Relaxed surfaces of AgZn2InSe4 (I-42m)

Miller indices refer to the conventional cell with roughly a = 5.9 Å, c = 11.8 Å. A slab's termination, or an adsorbate's site, needn't be the most stable one. Unless it was free, the lattice is the bulk crystal's, which may come from another functional.

A (001) slab with O added as an adsorbate (2 Ag, 2 In, 1 O, 8 Se and 4 Zn atoms), relaxed in r2SCAN with the first 11 atoms held:
17
Lattice="5.8629 0 0 0 5.8629 0 0 0 26.1571" pbc="T T F"
Se 1.512 1.255 7.235
Zn 0 2.931 7.22
Se 4.351 4.608 7.235
Ag 2.931 2.931 8.722
In 0 0 8.96
Se 4.38 1.503 10.474
Se 1.483 4.36 10.474
Zn 2.931 0 11.811
Zn 0 2.931 11.846
Se 1.448 1.428 13.183
Se 4.415 4.434 13.183
O 2.49 1.838 14.593
Ag 5.601 0.166 14.937
In 3.431 3.567 15.393
Zn 2.932 0.695 16.214
Se 1.536 4.78 16.582
Se 4.83 1.926 16.784

A (001) slab with O added as an adsorbate (2 Ag, 2 In, 1 O, 8 Se and 4 Zn atoms), relaxed in r2SCAN with the first 11 atoms held:
17
Lattice="5.8629 0 0 0 5.8629 0 0 0 26.1571" pbc="T T F"
Se 1.512 1.255 7.235
Zn 0 2.931 7.22
Se 4.351 4.608 7.235
Ag 2.931 2.931 8.722
In 0 0 8.96
Se 4.38 1.503 10.474
Se 1.483 4.36 10.474
Zn 2.931 0 11.811
Zn 0 2.931 11.846
Se 1.448 1.428 13.183
Se 4.415 4.434 13.183
In 2.967 2.917 14.686
Ag 5.777 0.11 14.962
Se 1.142 3.94 16.249
Se 4.548 1.839 16.495
Zn 2.408 5.61 16.961
O 3.34 1.105 17.627

A (001) slab (2 Ag, 2 In, 8 Se and 4 Zn atoms), relaxed in r2SCAN with the first 11 atoms held:
16
Lattice="5.8629 0 0 0 5.8629 0 0 0 26.1571" pbc="T T F"
Se 1.512 1.255 7.235
Zn 0 2.931 7.22
Se 4.351 4.608 7.235
Ag 2.931 2.931 8.722
In 0 0 8.96
Se 4.38 1.503 10.474
Se 1.483 4.36 10.474
Zn 2.931 0 11.811
Zn 0 2.931 11.846
Se 1.448 1.428 13.183
Se 4.415 4.434 13.183
In 2.932 2.929 14.695
Ag 0.007 0 14.936
Se 4.436 1.667 16.421
Se 1.413 4.176 16.421
Zn 2.918 5.858 16.433
